Relaxed structures from a DFT study of interstitial P in Al7BN8 (Cm)

They can include metastable forms and reference structures, such as a clean host or a free molecule. Learned potentials proposed many of the starting structures, and made any amorphous part.

A periodic cell (Al105B15N120P, charge +2, atomic moments summing to 0.5 μB), relaxed in r2SCAN:
241
Lattice="9.7746 -9.1373 5.2844 -9.7746 -9.1373 -5.2844 4.8652 -9.1373 -10.5552" pbc="T T T"
Al -4.878 -18.259 -15.807
N -1.333 -16.138 -13.444
Al 0.046 -22.891 -13.124
Al -4.809 -16.721 -13.143
N -1.884 -19.949 -12.999
B -1.194 -17.403 -12.769
N 0.332 -18.122 -12.36
N 0.777 -21.338 -12.269
N -4.169 -15.249 -12.275
Al -2.328 -15.057 -12.286
N 0.932 -15.001 -12.176
P -2.407 -18.552 -12.126
N 2.95 -21.34 -10.661
N -1.929 -12.185 -10.673
N 3.034 -18.267 -10.569
Al -4.893 -15.244 -10.561
N 2.969 -15.122 -10.635
N 3.144 -24.381 -10.514
Al 0.099 -21.358 -10.507
Al 4.85 -21.333 -10.542
N -1.958 -18.476 -10.464
Al -0.026 -18.273 -10.488
N -1.774 -15.249 -10.536
Al 0.088 -15.199 -10.489
Al 4.872 -15.213 -10.547
Al -0.034 -12.159 -10.542
N 3.12 -12.143 -10.502
N 5.585 -25.909 -9.592
Al 2.487 -22.898 -9.623
N 5.494 -22.822 -9.624
N 0.587 -19.785 -9.64
Al 2.472 -19.785 -9.634
N 5.442 -19.816 -9.638
N -4.292 -16.756 -9.635
N 0.576 -16.764 -9.634
Al 2.46 -16.758 -9.65
Al -2.43 -16.714 -9.595
N 5.43 -16.731 -9.639
N -4.295 -13.747 -9.638
Al -2.415 -13.734 -9.633
N 0.58 -13.656 -9.599
N 5.479 -13.726 -9.617
Al 2.456 -13.59 -9.561
N 0.607 -10.675 -9.629
Al 2.476 -10.652 -9.625
N 5.499 -10.634 -9.595
Al 4.922 -19.786 -7.852
Al 4.913 -16.781 -7.852
Al -4.841 -13.713 -7.856
Al 4.895 -10.771 -7.856
Al -4.83 -10.691 -7.866
Al 0.054 -10.663 -7.86
N 3.047 -22.989 -7.778
Al 4.961 -22.857 -7.847
Al 9.783 -22.746 -7.849
N 7.89 -22.557 -7.788
N 7.889 -19.878 -7.802
Al 0.06 -19.834 -7.834
Al 9.805 -19.767 -7.846
N 3.004 -19.678 -7.799
N 2.999 -16.879 -7.815
Al 0.047 -16.751 -7.834
N -1.868 -16.654 -7.789
Al 9.813 -16.744 -7.841
N 7.889 -16.645 -7.794
N -1.875 -13.857 -7.791
N 7.905 -13.928 -7.79
Al 0.035 -13.723 -7.827
Al 4.92 -13.742 -7.842
N 3.012 -13.585 -7.76
N -6.748 -10.795 -7.787
N 3.022 -10.797 -7.779
N -1.86 -10.574 -7.828
N 3.073 -7.517 -7.786
N 0.651 -21.341 -6.977
Al 2.492 -21.335 -6.968
N 5.674 -21.309 -7.012
B 7.32 -21.274 -7.018
N 10.412 -21.26 -6.973
N 0.793 -18.289 -7.012
B 2.421 -18.292 -6.993
N 5.509 -18.28 -6.989
Al 7.348 -18.27 -6.967
N 10.586 -18.257 -6.995
N 5.68 -15.262 -7.009
B 7.324 -15.293 -7.003
N -4.092 -15.247 -7.01
B -2.462 -15.239 -6.978
N 0.63 -15.24 -6.982
Al 2.467 -15.246 -6.968
N 10.415 -15.244 -6.966
B -7.328 -12.185 -6.996
N -4.249 -12.202 -6.996
Al -2.409 -12.204 -6.987
N 0.798 -12.192 -6.995
B 2.418 -12.202 -6.957
N 5.508 -12.239 -6.958
N -4.07 -9.171 -7.038
B -2.425 -9.202 -7.032
N 0.666 -9.155 -7.007
N 5.7 -9.218 -6.955
Al 2.494 -9.149 -6.974
Al 7.329 -12.413 -6.893
N -1.874 -9.242 -5.505
N 2.954 -18.286 -5.406
N 12.77 -18.257 -5.372
N 7.854 -15.273 -5.386
N -1.934 -15.247 -5.395
N -6.796 -12.193 -5.385
N 2.939 -12.2 -5.385
N 2.979 -6.106 -5.39
Al 4.995 -21.328 -5.254
Al 4.855 -18.29 -5.273
N 8.007 -18.29 -5.251
Al 9.753 -15.251 -5.253
Al -0.033 -15.248 -5.264
N 3.113 -15.245 -5.253
Al -4.899 -12.204 -5.284
N -1.78 -12.22 -5.256
Al 0.01 -9.182 -5.3
Al -4.727 -9.14 -5.276
Al 0.149 -6.092 -5.257
N 3.12 -21.328 -5.243
Al 0.11 -18.285 -5.244
Al 9.882 -18.272 -5.244
Al 4.99 -15.261 -5.248
N 7.993 -12.266 -5.196
Al 0.094 -12.209 -5.245
Al 4.828 -12.235 -5.247
N 3.102 -9.163 -5.236
Al 4.944 -9.185 -5.155
N -6.61 -9.127 -5.221
Al -2.273 -7.683 -4.57
N -4.115 -7.582 -4.527
Al 2.481 -19.837 -4.357
N 5.475 -19.785 -4.357
Al 7.355 -19.779 -4.369
Al -2.414 -16.795 -4.356
N 5.485 -16.802 -4.356
Al 7.364 -16.813 -4.351
Al 2.48 -16.736 -4.36
Al 2.457 -13.761 -4.365
Al -2.417 -13.701 -4.357
N -4.285 -10.694 -4.358
Al -2.393 -10.723 -4.385
Al -7.276 -10.647 -4.391
N 0.581 -7.665 -4.373
Al 2.459 -7.658 -4.356
Al -7.166 -7.531 -4.45
Al 2.49 -4.542 -4.354
N 0.601 -19.83 -4.344
N 0.599 -16.74 -4.348
N 10.388 -16.736 -4.337
Al 12.261 -16.725 -4.343
N 0.58 -13.752 -4.348
Al 7.362 -13.761 -4.316
N 10.381 -13.754 -4.332
N -4.302 -13.696 -4.348
N 5.484 -13.716 -4.349
N 0.574 -10.663 -4.338
Al 2.452 -10.655 -4.343
N 5.446 -10.747 -4.31
N 0.605 -4.551 -4.334
Al 7.31 -10.877 -4.198
N -1.948 -7.814 -2.745
Al -4.097 -7.329 -2.728
Al 0.074 -16.766 -2.568
Al 4.961 -16.756 -2.579
Al 9.838 -16.776 -2.566
Al 0.05 -13.711 -2.569
Al 4.936 -13.728 -2.576
Al 9.84 -13.717 -2.554
Al -4.8 -10.715 -2.604
Al 0.038 -10.693 -2.564
Al -0.036 -7.656 -2.612
Al 4.924 -7.639 -2.559
Al 0.097 -4.571 -2.554
N -1.847 -16.878 -2.514
N 7.925 -16.895 -2.515
N 3.042 -16.636 -2.525
N 3.02 -13.816 -2.546
N -1.871 -13.606 -2.507
N 7.925 -13.603 -2.491
N -1.918 -10.873 -2.501
Al 4.905 -10.675 -2.528
N 2.997 -10.539 -2.506
N 3.01 -7.755 -2.521
N 3.011 -4.46 -2.503
N 7.915 -10.84 -2.434
N -1.83 -4.608 -2.43
N 0.674 -18.27 -1.686
Al 2.515 -18.27 -1.689
Al -2.384 -15.25 -1.681
N 0.816 -15.231 -1.732
B 2.461 -15.198 -1.736
N 5.547 -15.23 -1.736
Al 7.383 -15.241 -1.697
N 10.614 -15.246 -1.725
B 12.232 -15.229 -1.694
B -2.439 -12.235 -1.714
N 0.632 -12.197 -1.705
Al 2.474 -12.191 -1.699
N 5.695 -12.205 -1.708
B 7.334 -12.209 -1.659
Al -2.419 -9.243 -1.743
N 5.518 -9.153 -1.704
Al 7.36 -9.16 -1.675
N 0.773 -9.149 -1.739
B 2.416 -9.148 -1.713
N 0.592 -6.138 -1.731
Al 2.452 -6.122 -1.707
N 0.823 -3.041 -1.711
Al -2.393 -2.922 -1.668
B -2.48 -5.581 -1.437
N 2.996 -15.164 -0.221
N 7.856 -12.204 -0.07
N 2.948 -9.136 -0.122
Al 0.156 -15.234 0.033
Al 4.895 -15.221 -0.022
N 8.059 -15.214 0.021
N 3.13 -12.161 0.021
Al 5.008 -12.185 0.045
Al 9.76 -12.193 0.026
Al 0.087 -9.139 0.008
Al 4.854 -9.142 0.015
N 8.008 -9.143 0.039
N 3.098 -6.109 0.02
Al 4.982 -6.107 0.03
Al 0.131 -3.04 0.039
Al 7.383 -13.756 0.949
Al 2.505 -13.648 0.9
Al 2.468 -10.68 0.915
N 5.49 -10.633 0.936
Al 7.372 -10.628 0.932
Al 2.462 -7.597 0.917
N 5.476 -7.647 0.935
Al 2.493 -4.62 0.922
N 5.498 -13.743 0.953
Al 9.858 -10.636 2.721
N 7.942 -10.488 2.768
B 7.356 -9.106 3.561

A periodic cell (Al42B6N48P, charge +1), relaxed in r2SCAN:
97
Lattice="9.7657 0 0.0055 4.8829 -9.1373 0.0027 -0.0177 0 -10.5579" pbc="T T T"
Al 5.005 -6.069 -10.524
N 12.908 -6.077 -10.525
N 8.034 -3.051 -10.545
Al 9.894 -3.062 -10.527
Al 7.374 -7.603 -9.798
Al 2.487 -1.524 -9.84
N 10.429 -7.587 -9.699
Al 12.285 -7.585 -9.686
N 5.574 -1.542 -9.732
Al 7.413 -1.539 -9.713
N 5.5 -7.634 -9.613
Al 2.495 -4.601 -9.623
N 10.382 -4.597 -9.62
N 5.492 -4.53 -9.618
Al 7.371 -4.516 -9.642
N 10.373 -1.49 -9.614
N 3.281 -1.443 -8.185
N 8.086 -7.661 -8.052
Al 5.146 -1.571 -7.954
Al 4.889 -7.58 -7.85
Al 9.996 -7.554 -7.924
Al 9.837 -4.544 -7.856
Al 9.727 -1.561 -7.857
N 12.746 -7.492 -7.806
N 3.026 -4.657 -7.77
Al 4.938 -4.585 -7.848
N 7.92 -4.444 -7.799
N 7.833 -1.633 -7.818
B 8.013 -9.11 -7.687
N 10.318 -9.131 -6.979
Al 12.219 -9.127 -6.956
N 5.552 -6.113 -7.001
Al 7.395 -6.111 -7.022
N 10.591 -6.054 -6.999
B 12.209 -6.032 -6.972
N 5.71 -3.074 -7.002
B 7.317 -3.085 -6.983
N 10.399 -3.027 -7.005
Al 2.49 -2.919 -6.956
N 5.416 -9.13 -6.857
P 2.117 -0.493 -6.309
N 12.742 -6.1 -5.407
N 7.852 -3.046 -5.412
Al 4.871 -6.091 -5.28
N 7.992 -6.118 -5.28
Al 9.869 -6.083 -5.254
Al 9.744 -3.042 -5.275
Al 9.773 -9.126 -5.182
N 12.751 -9.135 -5.201
N 3.15 -3.076 -5.223
Al 5.004 -3.065 -5.244
Al 14.561 -9.124 -5.071
N 7.856 -9.109 -4.894
Al 2.49 -4.567 -4.378
N 5.508 -4.611 -4.361
Al 7.379 -4.596 -4.386
N 10.37 -4.537 -4.365
N 5.439 -7.572 -4.311
N 10.356 -7.6 -4.333
Al 12.212 -7.61 -4.331
N 10.307 -1.555 -4.295
N 5.473 -1.524 -4.341
Al 7.33 -1.524 -4.334
Al 7.317 -7.478 -4.224
Al 2.442 -1.675 -4.22
Al 9.828 -7.575 -2.557
Al 4.955 -4.567 -2.585
Al 9.837 -4.568 -2.582
Al 4.949 -1.553 -2.561
N 12.788 -7.735 -2.505
Al 4.925 -7.604 -2.529
N 7.913 -7.418 -2.459
N 7.923 -4.682 -2.547
N 3.039 -4.465 -2.542
N 3.033 -1.712 -2.453
Al 9.804 -1.524 -2.517
N 7.903 -1.395 -2.506
Al 7.387 -9.13 -1.762
N 10.587 -9.129 -1.764
N 5.548 -9.131 -1.715
B 12.219 -9.131 -1.733
N 5.708 -6.079 -1.716
B 7.354 -6.062 -1.707
N 10.433 -6.068 -1.714
Al 12.268 -6.079 -1.688
B 2.475 -3.078 -1.709
N 5.552 -3.065 -1.723
Al 7.385 -3.057 -1.705
N 10.592 -3.053 -1.719
N 2.993 -3.097 -0.163
N 8.037 -9.121 -0.057
N 12.789 -9.124 -0.144
N 7.877 -6.038 -0.147
Al 4.904 -9.126 0.004
Al 9.92 -9.133 -0.015
Al 9.782 -6.074 -0.006
Al 4.898 -3.053 -0.013

A periodic cell (Al42B6N48P, charge +1), relaxed in r2SCAN:
97
Lattice="9.7657 0 0.0055 4.8829 -9.1373 0.0027 -0.0177 0 -10.5579" pbc="T T T"
Al 4.999 -6.088 -10.551
Al 5 -0.007 -10.552
Al 9.697 -6.117 -10.53
N 12.894 -6.095 -10.527
N 7.978 -3.067 -10.519
Al 9.842 -3.093 -10.544
Al 2.428 -1.55 -9.813
Al 7.347 -7.638 -9.656
N 10.436 -7.623 -9.678
Al 12.275 -7.606 -9.687
Al 7.327 -1.562 -9.682
N 5.435 -7.641 -9.647
N 5.466 -4.555 -9.615
Al 7.352 -4.572 -9.625
N 10.327 -4.62 -9.606
Al 12.213 -4.635 -9.636
N 5.462 -1.558 -9.648
N 10.308 -1.535 -9.649
N 8.177 -6.968 -8.161
N 2.997 -1.775 -8.014
Al 4.865 -7.585 -7.892
Al 9.881 -7.43 -7.946
Al 4.901 -1.619 -7.911
Al 9.661 -1.636 -7.904
N 12.717 -7.526 -7.782
N 3.023 -4.778 -7.789
Al 4.927 -4.604 -7.849
Al 9.743 -4.591 -7.842
N 7.845 -4.263 -7.755
N 7.763 -1.583 -7.792
P 2.234 -0.162 -7.745
Al 12.215 -9.114 -6.955
N 5.526 -6.124 -6.994
N 10.638 -6.055 -6.957
B 12.212 -6.067 -6.966
Al 7.364 -5.913 -6.989
Al 2.427 -3.202 -6.977
N 10.361 -3.064 -6.995
N 5.652 -3.042 -6.988
B 7.28 -3.016 -6.995
N 0.641 -0.09 -7.05
N 9.919 -9.1 -6.886
B 8.399 -9.033 -6.436
N 12.779 -6.079 -5.378
N 7.858 -3.023 -5.384
Al 4.896 -6.093 -5.271
N 8.015 -6.077 -5.26
N 3.112 -3.029 -5.268
Al 9.75 -3.049 -5.265
N 12.808 -9.131 -5.232
Al 9.899 -6.07 -5.234
Al 4.993 -3.058 -5.237
Al 0.072 -0.018 -5.234
N 8.108 -9.105 -5.032
Al 9.985 -9.127 -4.96
N 5.502 -7.617 -4.371
N 5.501 -4.6 -4.359
Al 7.382 -4.577 -4.355
Al 2.498 -4.538 -4.352
N 10.384 -1.537 -4.354
Al 12.314 -7.587 -4.309
Al 7.38 -7.51 -4.284
N 10.461 -7.547 -4.273
N 10.386 -4.527 -4.344
Al 2.496 -1.591 -4.288
N 5.558 -1.576 -4.281
Al 7.414 -1.533 -4.308
Al 4.97 -7.631 -2.564
Al 4.957 -4.57 -2.58
Al 9.835 -4.584 -2.568
Al 9.856 -1.523 -2.553
N 12.833 -7.743 -2.492
Al 9.847 -7.573 -2.519
N 7.932 -7.458 -2.5
N 7.925 -4.679 -2.538
N 3.042 -4.457 -2.531
N 3.043 -1.679 -2.494
Al 4.956 -1.567 -2.523
N 7.948 -1.406 -2.493
N 5.697 -6.092 -1.753
Al 7.402 -9.124 -1.722
B 7.343 -6.076 -1.709
N 10.431 -6.072 -1.674
Al 12.269 -6.091 -1.684
B 2.458 -3.094 -1.717
N 5.548 -3.074 -1.693
Al 7.386 -3.065 -1.692
N 10.585 -3.061 -1.729
N 0.682 -0.006 -1.718
N 5.716 -0.007 -1.747
B 7.356 -0.013 -1.715
N 7.823 -6.08 -0.204
N 2.963 -3.109 -0.172
N 7.87 -0.026 -0.138
Al 4.865 -3.081 0.003
N 3.158 -0.01 -0.021
Al 9.755 -0.013 -0.009

A periodic cell (Al42B6N48P, charge +1), relaxed in r2SCAN:
97
Lattice="9.7657 0 0.0055 4.8829 -9.1373 0.0027 -0.0177 0 -10.5579" pbc="T T T"
Al 5.01 -6.064 -10.545
Al 9.892 -3.072 -10.542
Al 7.365 -7.625 -9.824
Al 2.483 -1.511 -9.823
N 10.465 -7.589 -9.718
Al 12.315 -7.589 -9.703
Al 2.504 -4.609 -9.666
Al 7.387 -4.529 -9.664
N 5.58 -1.546 -9.72
Al 7.43 -1.549 -9.705
N 5.478 -7.625 -9.635
N 10.39 -4.606 -9.636
N 5.508 -4.53 -9.639
N 10.361 -1.511 -9.631
N 8.191 -7.476 -8.076
N 3.304 -1.653 -8.071
P 7.569 -9.132 -7.985
Al 4.892 -7.603 -7.853
Al 10.059 -7.547 -7.931
Al 4.98 -4.607 -7.87
Al 9.863 -4.53 -7.867
Al 5.173 -1.586 -7.933
Al 9.775 -1.535 -7.85
N 12.767 -7.51 -7.812
N 3.066 -4.727 -7.809
N 7.948 -4.41 -7.805
N 7.882 -1.63 -7.815
N 10.368 -9.135 -7.016
N 5.578 -6.134 -7.009
B 12.228 -6.052 -6.982
Al 7.423 -6.05 -7.026
N 10.63 -6.038 -7.003
Al 2.539 -3.087 -7.027
N 5.744 -3.097 -7.008
B 7.346 -3.082 -6.987
N 10.46 -3.003 -7.006
Al 7.356 0 -6.96
N 0.545 -0.001 -6.737
B 6.872 -9.136 -6.346
N 12.748 -6.094 -5.413
N 7.864 -3.042 -5.415
Al 4.875 -6.097 -5.286
N 7.989 -6.111 -5.283
Al 9.868 -6.083 -5.271
Al 4.985 -3.053 -5.274
N 3.106 -3.027 -5.284
Al 9.757 -3.04 -5.283
Al 4.825 0.001 -5.284
N 2.842 -0.001 -5.156
N 7.86 0.001 -5.196
Al 9.669 0 -5.018
N 10.315 -7.631 -4.376
N 5.489 -4.594 -4.383
Al 7.37 -4.592 -4.394
Al 2.487 -4.545 -4.396
N 10.372 -4.542 -4.38
N 5.432 -1.505 -4.379
N 5.436 -7.567 -4.304
Al 12.187 -7.616 -4.347
Al 7.307 -7.504 -4.267
Al 2.424 -1.634 -4.269
N 10.318 -1.57 -4.301
Al 7.305 -1.52 -4.349
Al 9.828 -7.592 -2.585
N 7.92 -4.684 -2.562
Al 4.952 -4.56 -2.602
Al 9.835 -4.576 -2.599
N 3.038 -4.454 -2.564
Al 4.944 -1.544 -2.587
N 12.789 -7.736 -2.526
Al 4.928 -7.601 -2.53
N 7.916 -7.449 -2.507
N 3.032 -1.689 -2.509
Al 9.811 -1.535 -2.527
N 7.907 -1.401 -2.528
Al 2.511 0 -1.778
N 5.724 0.001 -1.794
B 7.34 0 -1.76
N 5.553 -9.136 -1.721
N 5.71 -6.072 -1.736
B 7.352 -6.056 -1.733
N 10.43 -6.081 -1.74
Al 12.265 -6.083 -1.717
B 2.469 -3.079 -1.736
N 5.547 -3.054 -1.742
Al 7.383 -3.055 -1.72
N 10.593 -3.063 -1.732
N 7.88 -6.053 -0.187
N 2.997 -3.084 -0.188
N 7.91 -0.001 -0.162
N 3.223 0 -0.107
Al 9.973 -9.136 -0.035
Al 9.787 -6.093 -0.021
N 12.933 -6.077 -0.003
N 8.05 -3.06 -0.006
Al 4.904 -3.044 -0.024
Al 0.021 0 -0.007

A periodic cell (Al42B6N48P, charge +3), relaxed in HSE06:
97
Lattice="9.7657 0 0.0055 4.8829 -9.1373 0.0027 -0.0177 0 -10.5579" pbc="T T T"
N 8.002 -9.136 -10.462
Al 5.033 -6.092 -10.545
N 12.937 -6.097 -10.544
N 8 -3.057 -10.542
Al 9.871 -3.081 -10.52
Al 12.352 -7.69 -9.871
N 10.513 -7.588 -9.802
Al 7.406 -7.541 -9.747
Al 7.348 -4.523 -9.658
Al 7.343 -1.569 -9.691
Al 2.436 -1.536 -9.687
N 5.53 -7.656 -9.62
Al 2.476 -4.655 -9.622
N 10.356 -4.628 -9.59
N 5.469 -4.55 -9.612
N 5.457 -1.553 -9.635
N 10.339 -1.522 -9.597
N 8.422 -7.105 -8.126
N 12.707 -7.813 -8.027
Al 10.572 -7.323 -8.021
Al 4.834 -7.62 -7.913
Al 4.94 -1.586 -7.89
Al 9.713 -1.616 -7.872
Al 4.967 -4.603 -7.838
Al 9.743 -4.54 -7.848
N 7.846 -4.351 -7.778
N 7.797 -1.703 -7.788
N 3.049 -4.729 -7.711
N 2.977 -1.606 -7.748
B 8.624 -8.3 -7.469
N 9.998 -8.936 -7.097
N 5.528 -6.17 -7.015
Al 7.372 -5.974 -7.006
B 7.29 -3.061 -6.992
N 5.65 -3.043 -6.984
N 10.358 -3.049 -6.964
N 0.758 -0.077 -6.966
Al 7.368 -0.092 -7.016
N 10.696 -5.902 -6.881
Al 2.411 -3.17 -6.893
P 2.41 -0.287 -6.829
B 12.161 -5.686 -6.71
N 12.751 -6.047 -5.362
N 7.811 -3.064 -5.404
Al 4.888 -6.104 -5.272
N 7.967 -6.142 -5.274
N 7.904 -0.007 -5.288
Al 9.837 -6.084 -5.202
N 3.073 -3.071 -5.197
Al 4.958 -3.074 -5.229
Al 9.697 -3.071 -5.243
N 2.908 -0.149 -5.215
Al 0.012 -0.033 -5.166
Al 4.848 -0.008 -5.182
N 5.446 -7.62 -4.353
N 10.345 -7.641 -4.359
N 5.473 -4.614 -4.355
Al 7.347 -4.613 -4.361
N 5.455 -1.515 -4.369
Al 7.333 -1.532 -4.359
Al 7.31 -7.565 -4.281
Al 12.221 -7.638 -4.349
Al 2.459 -4.538 -4.262
N 10.347 -4.547 -4.325
N 10.309 -1.576 -4.318
Al 2.405 -1.685 -4.187
Al 4.934 -7.638 -2.552
Al 9.841 -7.613 -2.554
Al 4.95 -4.576 -2.564
Al 9.811 -4.583 -2.554
Al 4.945 -1.563 -2.558
N 12.788 -7.757 -2.533
N 7.923 -7.507 -2.503
N 7.899 -4.712 -2.539
N 3.033 -4.436 -2.473
Al 9.796 -1.533 -2.528
N 7.889 -1.416 -2.548
N 3.029 -1.695 -2.426
B 7.339 -0.063 -1.761
N 5.699 -0.031 -1.757
N 5.713 -6.105 -1.744
B 7.335 -6.061 -1.732
N 10.431 -6.088 -1.731
Al 12.265 -6.096 -1.698
B 2.445 -3.076 -1.67
N 5.537 -3.067 -1.704
Al 7.371 -3.067 -1.709
N 10.583 -3.061 -1.703
N 0.674 -0.016 -1.718
Al 2.508 -0.01 -1.671
N 7.862 -6.041 -0.201
N 7.91 -0.096 -0.237
N 2.961 -3.085 -0.075
Al 9.766 -6.091 -0.026
Al 4.862 -3.071 0.001
Al 0.031 -0.031 -0.01
Al 5.027 -0.006 0.002

A periodic cell (Al42B6N48P, charge +2, net moment 1 μB), relaxed in HSE06:
97
Lattice="9.7657 0 0.0055 4.8829 -9.1373 0.0027 -0.0177 0 -10.5579" pbc="T T T"
Al 5.007 -0.009 -10.553
Al 5.041 -6.098 -10.542
N 12.942 -6.099 -10.538
N 8.005 -3.056 -10.539
Al 9.878 -3.079 -10.511
N 3.124 -0.001 -10.487
Al 12.357 -7.687 -9.841
N 10.521 -7.592 -9.805
Al 7.44 -7.545 -9.727
Al 7.351 -4.528 -9.655
Al 7.348 -1.567 -9.679
Al 2.453 -1.522 -9.657
N 5.549 -7.655 -9.621
Al 2.477 -4.657 -9.613
N 5.472 -4.551 -9.616
N 10.354 -4.633 -9.588
N 5.461 -1.557 -9.641
N 10.348 -1.521 -9.591
N 8.429 -7.005 -8.179
N 12.738 -7.805 -8.016
Al 10.478 -7.326 -8.022
Al 4.854 -7.624 -7.909
Al 4.928 -1.564 -7.893
Al 9.717 -1.608 -7.861
Al 4.972 -4.596 -7.837
Al 9.725 -4.553 -7.845
N 7.83 -4.324 -7.772
N 7.804 -1.686 -7.784
N 3.049 -4.74 -7.708
N 2.98 -1.635 -7.724
B 8.564 -8.26 -7.477
N 10.071 -8.972 -7.091
N 5.539 -6.161 -7.016
Al 7.392 -5.975 -7.008
N 10.349 -3.06 -6.963
N 5.644 -3.032 -6.987
B 7.284 -3.044 -6.998
N 0.768 -0.07 -6.971
Al 7.308 -0.072 -7.02
N 10.696 -5.911 -6.884
Al 2.405 -3.181 -6.882
P 2.435 -0.254 -6.845
B 12.163 -5.714 -6.723
N 12.753 -6.059 -5.363
N 7.807 -3.057 -5.396
Al 4.894 -6.109 -5.277
N 7.966 -6.122 -5.265
N 7.915 -0.011 -5.296
Al 9.721 -9.133 -5.21
Al 9.831 -6.094 -5.207
N 3.073 -3.094 -5.187
Al 4.956 -3.068 -5.231
Al 9.693 -3.077 -5.242
N 2.907 -0.187 -5.195
Al 0.024 -0.04 -5.179
Al 12.224 -7.65 -4.356
N 5.453 -7.624 -4.359
N 10.347 -7.641 -4.356
N 5.468 -4.613 -4.354
Al 7.341 -4.607 -4.361
N 5.454 -1.507 -4.371
Al 7.332 -1.522 -4.361
Al 7.324 -7.583 -4.311
Al 2.459 -4.554 -4.262
N 10.347 -4.556 -4.323
N 10.301 -1.587 -4.314
Al 2.402 -1.702 -4.192
Al 4.938 -7.641 -2.562
Al 9.836 -7.617 -2.557
Al 4.944 -4.577 -2.565
Al 9.808 -4.587 -2.554
Al 4.942 -1.56 -2.566
N 12.789 -7.757 -2.534
N 7.919 -7.51 -2.517
N 7.896 -4.701 -2.541
N 3.027 -4.445 -2.468
Al 9.792 -1.534 -2.528
N 7.886 -1.415 -2.542
N 3.024 -1.705 -2.426
N 5.706 -6.106 -1.751
B 7.339 -0.061 -1.753
N 5.699 -0.032 -1.755
B 7.332 -6.062 -1.737
N 10.427 -6.092 -1.728
Al 12.263 -6.104 -1.688
B 2.443 -3.073 -1.662
N 5.531 -3.067 -1.705
Al 7.367 -3.065 -1.704
N 10.578 -3.064 -1.7
N 0.671 -0.018 -1.719
Al 2.506 -0.011 -1.677
N 7.855 -6.041 -0.225
N 7.916 -0.091 -0.229
N 2.96 -3.083 -0.067
Al 9.756 -6.098 -0.019
Al 4.862 -3.071 0.003
Al 0.042 -0.028 -0.002

A periodic cell (Al42B6N48P, charge +1), relaxed in HSE06:
97
Lattice="9.7657 0 0.0055 4.8829 -9.1373 0.0027 -0.0177 0 -10.5579" pbc="T T T"
Al 9.895 -9.108 -10.544
Al 5.012 -6.12 -10.546
Al 7.365 -4.562 -9.826
Al 7.364 -1.528 -9.83
Al 7.387 -7.656 -9.664
Al 12.27 -7.572 -9.661
Al 2.55 -4.595 -9.71
N 10.465 -4.594 -9.718
Al 2.551 -1.497 -9.71
N 10.467 -1.496 -9.72
N 5.506 -7.653 -9.638
N 10.389 -7.575 -9.636
N 5.477 -4.559 -9.634
N 5.477 -1.531 -9.636
N 8.186 -4.691 -8.073
N 8.191 -1.393 -8.079
P 7.564 -3.04 -7.983
Al 9.863 -7.652 -7.867
Al 4.98 -7.577 -7.868
Al 4.894 -4.58 -7.852
Al 10.057 -4.632 -7.932
Al 4.894 -1.512 -7.852
Al 10.061 -1.457 -7.933
N 7.947 -7.777 -7.803
N 12.829 -7.451 -7.799
N 2.999 -4.681 -7.814
N 3 -1.412 -7.815
N 5.752 -9.086 -7.008
B 7.347 -9.099 -6.987
Al 12.307 -9.096 -7.024
Al 7.423 -6.131 -7.026
N 10.632 -6.141 -7.007
B 12.231 -6.126 -6.986
N 5.578 -6.049 -7.009
Al 2.477 -3.046 -6.96
N 10.371 -3.044 -7.016
N 5.579 -0.042 -7.01
N 5.431 -3.046 -6.726
B 6.868 -3.044 -6.336
N 12.743 -6.088 -5.419
N 2.979 -0.003 -5.425
Al 4.988 -9.13 -5.276
Al 4.871 -6.085 -5.288
N 7.989 -6.072 -5.283
Al 9.87 -6.098 -5.274
Al 9.708 -3.046 -5.281
Al 4.872 -0.006 -5.288
N 7.989 -0.02 -5.284
N 2.977 -3.045 -5.197
N 7.721 -3.046 -5.15
Al 4.785 -3.046 -5.015
N 5.488 -7.588 -4.384
Al 7.369 -7.591 -4.396
N 10.37 -7.64 -4.382
Al 12.252 -7.638 -4.394
N 10.314 -4.551 -4.375
Al 2.422 -1.525 -4.351
N 10.314 -1.539 -4.375
Al 7.305 -4.682 -4.263
N 5.433 -4.619 -4.301
Al 12.188 -4.566 -4.345
N 5.433 -1.473 -4.301
Al 7.305 -1.409 -4.263
N 12.8 -7.734 -2.559
Al 4.952 -7.622 -2.602
Al 9.835 -7.606 -2.599
N 7.918 -7.494 -2.561
Al 9.828 -4.59 -2.583
Al 9.828 -1.501 -2.583
N 7.913 -4.741 -2.502
Al 4.928 -4.582 -2.527
N 3.021 -4.44 -2.526
N 3.021 -1.651 -2.527
Al 4.928 -1.509 -2.527
N 7.914 -1.351 -2.502
B 2.459 -3.046 -1.762
Al 7.396 -3.046 -1.774
N 10.612 -3.045 -1.79
N 5.549 -9.127 -1.743
Al 7.383 -9.128 -1.72
N 10.599 -9.117 -1.734
B 12.236 -9.1 -1.732
N 5.716 -6.11 -1.736
B 7.353 -6.127 -1.735
N 10.432 -6.101 -1.741
Al 12.266 -6.1 -1.717
N 5.556 -3.045 -1.721
N 12.76 -9.096 -0.192
N 7.877 -6.132 -0.192
N 3.026 -3.046 -0.17
N 8.104 -3.046 -0.1
N 8.051 -9.123 -0.007
Al 9.786 -6.09 -0.023
N 12.934 -6.106 -0.004
Al 4.904 -3.046 -0.005
Al 9.975 -3.045 -0.034
Al 0.02 -0.001 -0.029
